Relaxed structures from a DFT study of Co(CH3CH(CH2)CH3)(tmeda)Cl adsorbed on Al/Co-terminated CoAl(110)

They can include metastable forms and reference structures, such as a clean host or a free molecule. Learned potentials proposed many of the starting structures, and made any amorphous part.

A slab (Al56C10ClCo57H25N2, net moment 2.6 μB), relaxed in rev-vdW-DF2 with the first 56 atoms held:
151
Lattice="13.9062 0 0 -4.6354 11.472 0 0 0 27.5" pbc="T T F"
Al 0 0 6
Al 6.953 0 6
Co 4.635 0.819 6
Co 11.589 0.819 6
Al 2.318 1.639 6
Al 9.271 1.639 6
Co 0 2.458 6
Co 6.953 2.458 6
Al 4.635 3.278 6
Al 11.589 3.278 6
Co 2.318 4.097 6
Co 9.271 4.097 6
Al 0 4.917 6
Al 6.953 4.917 6
Co -2.318 5.736 6
Co 4.635 5.736 6
Al 2.318 6.555 6
Al 9.271 6.555 6
Co 0 7.375 6
Co 6.953 7.375 6
Al -2.318 8.194 6
Al 4.635 8.194 6
Co 2.318 9.014 6
Co 9.271 9.014 6
Al 0 9.833 6
Al 6.953 9.833 6
Co -2.318 10.653 6
Co 4.635 10.653 6
Al 3.477 0 8.007
Al 10.43 0 8.007
Co 1.159 0.819 8.007
Co 8.112 0.819 8.007
Al 5.794 1.639 8.007
Al 12.747 1.639 8.007
Co 3.477 2.458 8.007
Co 10.43 2.458 8.007
Al 1.159 3.278 8.007
Al 8.112 3.278 8.007
Co -1.159 4.097 8.007
Co 5.794 4.097 8.007
Al 3.477 4.917 8.007
Al 10.43 4.917 8.007
Co 1.159 5.736 8.007
Co 8.112 5.736 8.007
Al -1.159 6.555 8.007
Al 5.794 6.555 8.007
Co 3.477 7.375 8.007
Co 10.43 7.375 8.007
Al 1.159 8.194 8.007
Al 8.112 8.194 8.007
Co -1.159 9.014 8.007
Co 5.794 9.014 8.007
Al -3.477 9.833 8.007
Al 3.477 9.833 8.007
Co 1.159 10.653 8.007
Co 8.112 10.653 8.007
Al 0.001 0.002 10.037
Al 6.945 -0.001 10.005
Co 4.635 0.822 9.99
Co 11.588 0.819 10.014
Al 2.329 1.649 10.003
Co -0.001 2.469 9.997
Co 6.958 2.453 9.992
Al 4.637 3.276 10.014
Co 2.32 4.101 9.988
Co 9.282 4.072 10.016
Al 0.009 4.927 10.017
Al 6.949 4.914 10.011
Co -2.307 5.732 9.988
Co 4.635 5.73 9.992
Al 2.319 6.556 10.009
Al 9.266 6.561 10.007
Co 0.003 7.383 9.989
Co 6.946 7.375 9.992
Al -2.313 8.199 10.007
Al 4.626 8.182 10.007
Co 2.312 9.011 9.982
Co 9.259 9.032 10.012
Al -0.001 9.838 10.012
Al 6.954 9.829 10.041
Co 4.626 10.647 9.979
Co -2.317 10.662 9.989
Al 9.274 1.641 10.058
Al 11.583 3.272 10.051
Co 8.053 0.799 11.949
Co 1.22 0.853 11.918
Co 3.48 2.462 11.941
Co 5.79 4.096 11.939
Co 8.099 5.727 11.931
Co 1.177 5.761 11.936
Co 3.466 7.357 11.939
Co 10.43 7.4 11.924
Co -1.152 9.027 11.939
Co 5.754 8.965 11.935
Co 1.157 10.658 11.934
Co -1.148 4.143 11.961
Al 10.409 4.986 12.025
Al 5.712 11.421 12.002
Al 3.497 0.004 12.139
Al 5.771 1.644 12.135
Al 12.816 1.675 12.05
Al 1.191 3.309 12.107
Al 8.085 3.273 12.096
Al 3.481 4.913 12.142
Al 5.781 6.534 12.14
Al -1.149 6.594 12.11
Al 1.159 8.206 12.139
Al 8.106 8.168 12.091
Al -3.441 9.828 12.077
Al 3.439 9.795 12.089
Co 8.113 10.692 12.066
Co 10.479 2.451 12.188
H 10.248 3.23 13.724
H -1.287 4.016 13.807
Co 11.466 0.718 13.895
C 11.034 2.596 14.324
Cl 8.539 10.737 14.296
H 3.825 11.425 14.468
C 12.124 3.591 14.749
H 5.272 9.536 14.673
H 10.721 5.276 14.904
H -0.184 2.125 15.026
H 10.395 2.388 15.203
C 8.809 0.309 15.449
H 8.71 1.402 15.475
C 11.522 4.789 15.486
C -0.651 2.967 15.56
C 5.638 9.903 15.645
H -1.616 5.549 15.7
N 5.582 11.382 15.662
H 0.13 3.718 15.765
H 6.668 9.555 15.776
H 3.525 11.348 16.235
H 11.091 4.458 16.446
H 4.999 9.485 16.447
H -1.031 2.602 16.53
H 12.707 0.185 16.581
C 10.612 0.418 17.003
H 10.522 1.516 16.989
C 12.031 0.063 17.438
H 9.873 0.04 17.738
H 0.575 0.926 17.787
H 7.456 10.467 17.753
N 12.504 0.948 18.499
C 0.024 0.748 18.722
H -4.375 11.19 19.073
H 0.382 1.46 19.479
H 10.7 1.033 19.595
C 11.759 0.782 19.739
H 7.185 11.213 20.133
H 12.165 1.461 20.502

A slab (Al56C10ClCo57H25N2, net moment 2.6 μB), relaxed in rev-vdW-DF2 with the first 56 atoms held:
151
Lattice="13.9062 0 0 -4.6354 11.472 0 0 0 27.5" pbc="T T F"
Al 0 0 6
Al 6.953 0 6
Co 4.635 0.819 6
Co 11.589 0.819 6
Al 2.318 1.639 6
Al 9.271 1.639 6
Co 0 2.458 6
Co 6.953 2.458 6
Al 4.635 3.278 6
Al 11.589 3.278 6
Co 2.318 4.097 6
Co 9.271 4.097 6
Al 0 4.917 6
Al 6.953 4.917 6
Co -2.318 5.736 6
Co 4.635 5.736 6
Al 2.318 6.555 6
Al 9.271 6.555 6
Co 0 7.375 6
Co 6.953 7.375 6
Al -2.318 8.194 6
Al 4.635 8.194 6
Co 2.318 9.014 6
Co 9.271 9.014 6
Al 0 9.833 6
Al 6.953 9.833 6
Co -2.318 10.653 6
Co 4.635 10.653 6
Al 3.477 0 8.007
Al 10.43 0 8.007
Co 1.159 0.819 8.007
Co 8.112 0.819 8.007
Al 5.794 1.639 8.007
Al 12.747 1.639 8.007
Co 3.477 2.458 8.007
Co 10.43 2.458 8.007
Al 1.159 3.278 8.007
Al 8.112 3.278 8.007
Co -1.159 4.097 8.007
Co 5.794 4.097 8.007
Al 3.477 4.917 8.007
Al 10.43 4.917 8.007
Co 1.159 5.736 8.007
Co 8.112 5.736 8.007
Al -1.159 6.555 8.007
Al 5.794 6.555 8.007
Co 3.477 7.375 8.007
Co 10.43 7.375 8.007
Al 1.159 8.194 8.007
Al 8.112 8.194 8.007
Co -1.159 9.014 8.007
Co 5.794 9.014 8.007
Al -3.477 9.833 8.007
Al 3.477 9.833 8.007
Co 1.159 10.653 8.007
Co 8.112 10.653 8.007
Al 0.001 0.002 10.036
Co 4.635 0.822 9.99
Co 11.588 0.819 10.014
Al 2.329 1.649 10.003
Co -0.001 2.469 9.997
Co 6.958 2.453 9.992
Al 4.637 3.276 10.014
Co 2.32 4.101 9.988
Co 9.282 4.071 10.016
Al 0.009 4.927 10.017
Al 6.949 4.914 10.011
Co -2.307 5.732 9.988
Co 4.635 5.73 9.992
Al 2.319 6.556 10.009
Al 9.266 6.561 10.006
Co 0.003 7.383 9.989
Co 6.946 7.375 9.992
Al -2.312 8.199 10.007
Al 4.626 8.182 10.007
Co 2.312 9.012 9.982
Co 9.259 9.032 10.012
Al -0.001 9.838 10.012
Al 6.953 9.829 10.041
Co 4.626 10.647 9.979
Co -2.317 10.662 9.989
Al 2.309 11.471 10.005
Al 9.274 1.641 10.059
Al 11.583 3.272 10.05
Co 8.053 0.799 11.949
Co 1.219 0.853 11.918
Co 3.481 2.462 11.941
Co 5.79 4.095 11.939
Co 8.1 5.727 11.931
Co 1.176 5.761 11.936
Co 3.466 7.358 11.939
Co 10.429 7.4 11.924
Co -1.152 9.027 11.939
Co 5.754 8.965 11.935
Co 1.157 10.658 11.934
Al 12.816 1.676 12.049
Co -1.148 4.143 11.961
Al 10.409 4.986 12.025
Al 5.713 11.42 12.004
Al 3.497 0.005 12.139
Al 5.772 1.644 12.135
Al 1.191 3.309 12.107
Al 8.085 3.273 12.096
Al 3.481 4.913 12.142
Al 5.781 6.534 12.14
Al -1.149 6.594 12.11
Al 1.159 8.206 12.139
Al 8.106 8.169 12.091
Al -3.441 9.827 12.076
Al 3.439 9.796 12.09
Co 8.114 10.693 12.065
Co 10.48 2.45 12.189
H 10.246 3.229 13.725
H -1.293 4.019 13.808
Co 11.469 0.72 13.895
C 11.032 2.596 14.325
Cl 8.555 10.749 14.29
H 3.84 11.407 14.483
H 5.296 9.528 14.679
C 12.119 3.594 14.751
H 10.713 5.276 14.905
H -0.184 2.133 15.028
H 10.392 2.388 15.204
C 8.827 0.294 15.462
H 8.721 1.387 15.487
C 11.514 4.791 15.488
C -0.654 2.975 15.562
C 5.667 9.896 15.649
H -1.626 5.553 15.702
N 5.603 11.375 15.666
H 0.125 3.728 15.766
H 6.699 9.553 15.773
H 3.55 11.33 16.252
H 11.083 4.459 16.447
H -1.031 2.609 16.532
H 5.035 9.475 16.455
H 12.732 0.196 16.573
C 10.638 0.414 17.005
H 10.542 1.512 16.991
C 12.062 0.067 17.432
H 9.906 0.032 17.744
H 7.496 10.471 17.744
H 0.6 0.955 17.765
N 12.535 0.953 18.493
C 0.058 0.768 18.703
H -4.326 11.212 19.049
H 0.415 1.481 19.46
H 10.739 1.013 19.604
C 11.802 0.774 19.739
H 7.244 11.205 20.129
H 12.206 1.456 20.5

A slab (Al56C10ClCo57H25N2, net moment 1.1 μB), relaxed in rev-vdW-DF2 with the first 56 atoms held:
151
Lattice="13.9062 0 0 -4.6354 11.472 0 0 0 27.5" pbc="T T F"
Al 0 0 6
Al 6.953 0 6
Co 4.635 0.819 6
Co 11.589 0.819 6
Al 2.318 1.639 6
Al 9.271 1.639 6
Co 0 2.458 6
Co 6.953 2.458 6
Al 4.635 3.278 6
Al 11.589 3.278 6
Co 2.318 4.097 6
Co 9.271 4.097 6
Al 0 4.917 6
Al 6.953 4.917 6
Co -2.318 5.736 6
Co 4.635 5.736 6
Al 2.318 6.555 6
Al 9.271 6.555 6
Co 0 7.375 6
Co 6.953 7.375 6
Al -2.318 8.194 6
Al 4.635 8.194 6
Co 2.318 9.014 6
Co 9.271 9.014 6
Al 0 9.833 6
Al 6.953 9.833 6
Co -2.318 10.653 6
Co 4.635 10.653 6
Al 3.477 0 8.007
Al 10.43 0 8.007
Co 1.159 0.819 8.007
Co 8.112 0.819 8.007
Al 5.794 1.639 8.007
Al 12.747 1.639 8.007
Co 3.477 2.458 8.007
Co 10.43 2.458 8.007
Al 1.159 3.278 8.007
Al 8.112 3.278 8.007
Co -1.159 4.097 8.007
Co 5.794 4.097 8.007
Al 3.477 4.917 8.007
Al 10.43 4.917 8.007
Co 1.159 5.736 8.007
Co 8.112 5.736 8.007
Al -1.159 6.555 8.007
Al 5.794 6.555 8.007
Co 3.477 7.375 8.007
Co 10.43 7.375 8.007
Al 1.159 8.194 8.007
Al 8.112 8.194 8.007
Co -1.159 9.014 8.007
Co 5.794 9.014 8.007
Al -3.477 9.833 8.007
Al 3.477 9.833 8.007
Co 1.159 10.653 8.007
Co 8.112 10.653 8.007
Co 4.635 0.837 10.009
Co 11.589 0.821 9.991
Al 2.319 1.639 10.035
Al 9.273 1.638 10.008
Co 0.001 2.454 9.989
Co 6.939 2.464 10.009
Al 11.591 3.278 10.011
Co 2.327 4.082 10
Co 9.275 4.103 9.98
Al -0.003 4.917 10.013
Al 6.953 4.918 10.029
Co 4.641 5.728 9.998
Co 11.588 5.733 9.993
Al 2.315 6.558 10.012
Al 9.275 6.559 10.011
Co -0.003 7.374 9.994
Co 6.957 7.376 9.986
Al -2.321 8.19 10.015
Al 4.637 8.198 10.012
Co 2.32 9.013 9.993
Co 9.271 9.014 9.992
Al 0.002 9.829 10.007
Al 6.955 9.835 10.016
Co -2.325 10.649 9.98
Co 4.638 10.653 9.993
Al 2.32 11.47 10.016
Al 9.264 11.468 10.011
Al 4.636 3.276 10.06
Co 1.129 0.798 11.93
Co 8.124 0.817 11.936
Co 10.435 2.459 11.928
Co -1.167 4.097 11.941
Co 1.15 5.739 11.933
Co 8.138 5.755 11.938
Co 3.481 7.381 11.935
Co 10.426 7.369 11.942
Co -1.161 9.004 11.933
Co 5.797 9.019 11.939
Co 1.16 10.648 11.933
Co 8.112 10.654 11.943
Al 8.137 3.291 12.043
Co 5.806 4.104 12.022
Al -1.167 11.441 12.029
Al 10.434 0 12.126
Al 12.737 1.639 12.134
Co 3.46 2.458 12.058
Al 1.125 3.289 12.085
Al 3.452 4.948 12.074
Al 10.436 4.916 12.134
Al -1.163 6.554 12.135
Al 5.807 6.579 12.079
Al 1.16 8.191 12.126
Al 8.115 8.205 12.136
Al -3.481 9.819 12.131
Al 3.478 9.836 12.129
Al 5.827 1.607 12.169
H 5.604 4.315 13.876
Cl 3.42 2.321 14.344
H 8.578 1.881 14.384
H 0.754 10.634 14.571
H 5.402 6.891 14.755
H -0.956 11.085 14.78
H 8.384 3.53 15.05
C 5.631 4.14 15.02
H 3.679 5.056 14.973
Co 5.468 2.225 15.144
H 7.488 0.089 15.24
C 8.472 2.467 15.309
H 6.641 4.482 15.312
C -0.041 10.802 15.314
C 4.565 5.059 15.636
C 5.086 6.497 15.733
H 9.378 2.321 15.927
H -0.228 9.859 15.865
N 7.271 2.014 16.046
H 4.305 7.174 16.118
N 4.974 0.413 16.249
C 7.408 0.541 16.243
H 5.955 6.552 16.411
H 2.959 0.91 16.626
H 8.342 0.319 16.794
C 6.203 0.012 16.982
H 3.654 3.584 16.971
C 4.09 4.591 17.018
H 1.624 10.386 17.08
C 3.857 0.63 17.191
H 7.332 3.794 17.18
C 7.258 2.716 17.356
H 3.321 5.276 17.408
H 4.922 4.582 17.742
H -0.987 11.18 17.765
H 4.106 1.441 17.889
H 6.328 2.521 17.9
H 6.158 0.424 18
H 8.122 2.392 17.965

A slab (Al56C10ClCo57H25N2, net moment 2.9 μB), relaxed in rev-vdW-DF2 with the first 56 atoms held:
151
Lattice="13.9062 0 0 -4.6354 11.472 0 0 0 27.5" pbc="T T F"
Al 0 0 6
Al 6.953 0 6
Co 4.635 0.819 6
Co 11.589 0.819 6
Al 2.318 1.639 6
Al 9.271 1.639 6
Co 0 2.458 6
Co 6.953 2.458 6
Al 4.635 3.278 6
Al 11.589 3.278 6
Co 2.318 4.097 6
Co 9.271 4.097 6
Al 0 4.917 6
Al 6.953 4.917 6
Co -2.318 5.736 6
Co 4.635 5.736 6
Al 2.318 6.555 6
Al 9.271 6.555 6
Co 0 7.375 6
Co 6.953 7.375 6
Al -2.318 8.194 6
Al 4.635 8.194 6
Co 2.318 9.014 6
Co 9.271 9.014 6
Al 0 9.833 6
Al 6.953 9.833 6
Co -2.318 10.653 6
Co 4.635 10.653 6
Al 3.477 0 8.007
Al 10.43 0 8.007
Co 1.159 0.819 8.007
Co 8.112 0.819 8.007
Al 5.794 1.639 8.007
Al 12.747 1.639 8.007
Co 3.477 2.458 8.007
Co 10.43 2.458 8.007
Al 1.159 3.278 8.007
Al 8.112 3.278 8.007
Co -1.159 4.097 8.007
Co 5.794 4.097 8.007
Al 3.477 4.917 8.007
Al 10.43 4.917 8.007
Co 1.159 5.736 8.007
Co 8.112 5.736 8.007
Al -1.159 6.555 8.007
Al 5.794 6.555 8.007
Co 3.477 7.375 8.007
Co 10.43 7.375 8.007
Al 1.159 8.194 8.007
Al 8.112 8.194 8.007
Co -1.159 9.014 8.007
Co 5.794 9.014 8.007
Al -3.477 9.833 8.007
Al 3.477 9.833 8.007
Co 1.159 10.653 8.007
Co 8.112 10.653 8.007
Al 0.003 0.002 10.028
Al 6.949 0.001 10.012
Co 4.635 0.817 9.993
Co 11.597 0.811 9.987
Al 2.323 1.642 10.022
Al 9.267 1.644 10.009
Co 0.009 2.459 9.988
Co 6.949 2.458 9.995
Al 4.634 3.276 10.017
Al 11.586 3.285 10.012
Co 2.318 4.096 9.992
Co 9.27 4.097 9.993
Al 0.001 4.92 10.016
Al 6.952 4.912 10.014
Co -2.315 5.737 9.995
Co 4.631 5.736 9.989
Al 2.313 6.551 10.013
Al 9.273 6.551 10.011
Co 0.001 7.378 9.995
Co 6.942 7.388 10.002
Al -2.313 8.191 10.012
Al 4.637 8.193 10.039
Co 2.317 9.009 9.986
Co 9.263 9.023 9.991
Al 0.002 9.833 10.015
Co 4.644 10.636 9.996
Co -2.317 10.659 9.989
Al 6.953 9.832 10.058
Co 8.11 0.819 11.934
Co 3.484 2.459 11.948
Co 10.423 2.467 11.936
Co -1.156 4.111 11.941
Co 5.791 4.086 11.944
Co 1.156 5.738 11.945
Co 8.113 5.731 11.934
Co 3.452 7.354 11.934
Co 10.434 7.365 11.935
Co -1.152 9.014 11.941
Co 1.155 10.652 11.944
Al 10.413 0.033 12.044
Co 1.175 0.827 11.959
Al 12.736 1.686 12.045
Co 8.138 10.68 12.017
Al 3.489 0.001 12.123
Al 5.797 1.635 12.137
Al 1.165 3.29 12.124
Al 8.109 3.277 12.13
Al 3.472 4.906 12.134
Al 10.429 4.915 12.138
Al 5.797 6.516 12.083
Al -1.158 6.56 12.138
Al 1.151 8.194 12.135
Al 8.135 8.166 12.068
Co 5.78 9.009 12.07
Al -3.448 9.805 12.055
Al 3.443 9.841 12.069
H 7.83 11.153 13.756
H 0.856 0.452 14
Cl 5.707 8.865 14.365
H 8.75 9.677 14.465
H 8.582 0.226 14.574
C 8.444 10.725 14.642
H 10.219 1.919 14.8
C 0.356 0.154 14.977
H -0.783 2.018 15.031
H -2.873 9.979 15.253
C -0.046 1.469 15.64
Co 6.729 10.484 15.598
C 8.558 0.058 15.662
H 0.829 2.126 15.77
H 3.677 10.475 15.835
C -3.208 10.888 15.778
H 2.307 0.059 15.935
C 10.18 1.81 15.896
H 7.772 0.703 16.099
N 9.881 0.401 16.239
H 11.149 2.099 16.32
H 9.391 2.481 16.287
H -0.49 1.284 16.635
H -3.59 10.589 16.768
H 5.634 7.849 16.951
H 7.405 7.759 17.073
C 6.5 8.171 17.54
N 6.583 9.645 17.541
C 9.861 0.231 17.712
H 4.494 9.669 17.673
H 8.656 9.601 17.894
H 8.935 0.662 18.14
H 10.706 0.8 18.127
C 5.339 10.234 18.091
C 7.76 10.058 18.329
H 7.886 11.147 18.299
H 6.414 7.782 18.573
H 5.303 10.119 19.193
H 7.66 9.733 19.383

A slab (Al56C10ClCo57H25N2, net moment 3.2 μB), relaxed in rev-vdW-DF2 with the first 56 atoms held:
151
Lattice="13.9062 0 0 -4.6354 11.472 0 0 0 27.5" pbc="T T F"
Al 0 0 6
Al 6.953 0 6
Co 4.635 0.819 6
Co 11.589 0.819 6
Al 2.318 1.639 6
Al 9.271 1.639 6
Co 0 2.458 6
Co 6.953 2.458 6
Al 4.635 3.278 6
Al 11.589 3.278 6
Co 2.318 4.097 6
Co 9.271 4.097 6
Al 0 4.917 6
Al 6.953 4.917 6
Co -2.318 5.736 6
Co 4.635 5.736 6
Al 2.318 6.555 6
Al 9.271 6.555 6
Co 0 7.375 6
Co 6.953 7.375 6
Al -2.318 8.194 6
Al 4.635 8.194 6
Co 2.318 9.014 6
Co 9.271 9.014 6
Al 0 9.833 6
Al 6.953 9.833 6
Co -2.318 10.653 6
Co 4.635 10.653 6
Al 3.477 0 8.007
Al 10.43 0 8.007
Co 1.159 0.819 8.007
Co 8.112 0.819 8.007
Al 5.794 1.639 8.007
Al 12.747 1.639 8.007
Co 3.477 2.458 8.007
Co 10.43 2.458 8.007
Al 1.159 3.278 8.007
Al 8.112 3.278 8.007
Co -1.159 4.097 8.007
Co 5.794 4.097 8.007
Al 3.477 4.917 8.007
Al 10.43 4.917 8.007
Co 1.159 5.736 8.007
Co 8.112 5.736 8.007
Al -1.159 6.555 8.007
Al 5.794 6.555 8.007
Co 3.477 7.375 8.007
Co 10.43 7.375 8.007
Al 1.159 8.194 8.007
Al 8.112 8.194 8.007
Co -1.159 9.014 8.007
Co 5.794 9.014 8.007
Al -3.477 9.833 8.007
Al 3.477 9.833 8.007
Co 1.159 10.653 8.007
Co 8.112 10.653 8.007
Al 0 0.001 10.031
Co 4.633 0.834 9.985
Co 11.594 0.821 9.996
Al 2.304 1.633 9.995
Al 9.278 1.631 10.009
Co 0.001 2.453 9.998
Co 6.943 2.465 10.01
Al 4.656 3.29 10.034
Al 11.587 3.281 10.011
Co 2.338 4.096 10.02
Co 9.261 4.107 10
Al -0.003 4.918 10.006
Al 6.944 4.914 10.04
Co 4.632 5.709 10.032
Co 11.585 5.738 9.992
Al 2.314 6.555 10.01
Al 9.271 6.557 10.029
Co -0.005 7.377 9.991
Co 6.96 7.366 9.996
Al -2.318 8.193 10.011
Al 4.637 8.201 10.004
Co 2.317 9.012 9.987
Co 9.272 9.016 9.989
Al 0.001 9.831 10.008
Al 6.955 9.838 10.009
Co -2.325 10.656 9.99
Co 4.64 10.651 9.989
Al 2.318 11.465 10.004
Co 8.106 0.8 11.918
Co 10.44 2.463 11.938
Co -1.163 4.099 11.937
Co 1.134 5.752 11.919
Co 3.467 7.399 11.912
Co 10.444 7.388 11.943
Co -1.167 9.012 11.939
Co 5.804 9.038 11.933
Co 1.169 10.639 11.929
Co 8.096 10.652 11.949
Co 1.179 0.836 11.984
Co 3.473 2.459 11.952
Co 8.098 5.736 11.989
Al -1.131 11.451 12.046
Al 10.419 0.011 12.14
Al 5.8 1.599 12.123
Al 12.741 1.645 12.112
Al 8.148 3.215 12.058
Al 1.141 3.307 12.071
Al 10.443 4.917 12.106
Al -1.164 6.558 12.139
Al 5.756 6.613 12.051
Al 1.149 8.203 12.121
Al 8.114 8.212 12.094
Al -3.478 9.834 12.105
Al 3.485 9.833 12.132
Co 5.876 4.137 12.189
Al 3.447 4.968 12.307
Co 4.468 3.136 13.832
H 8.067 5.907 13.776
H 1.596 1 14.038
C 6.752 4.107 14.07
H 7.414 3.227 14.226
H 3.634 0.087 14.624
C 7.512 5.338 14.611
H 5.736 6.639 14.636
Cl 3.169 4.92 14.722
H 5.857 0.534 14.838
H 5.938 3.922 14.836
H 13.047 1.484 14.966
H 9.42 10.656 14.966
C 1.882 1.31 15.112
H 1.89 2.41 15.084
H 9.335 4.225 15.085
C 6.595 6.364 15.268
C 3.285 0.773 15.414
H 7.141 7.288 15.514
N 4.333 1.825 15.57
C 8.633 4.922 15.569
C 5.629 1.122 15.738
C -0.349 1.643 15.944
H 6.431 1.855 15.898
H 9.202 5.799 15.915
N 0.877 0.867 16.045
H -0.129 2.715 16.045
C -4.028 10.91 15.95
H -3.102 10.327 16.053
H 6.181 5.944 16.201
H 3.253 0.19 16.356
H 8.203 4.42 16.452
H 5.585 0.444 16.612
H 12.861 1.341 16.741
H 9.184 10.609 16.747
C 4.065 2.589 16.811
H 3.089 3.083 16.754
H 4.835 3.361 16.938
H 4.079 1.909 17.682
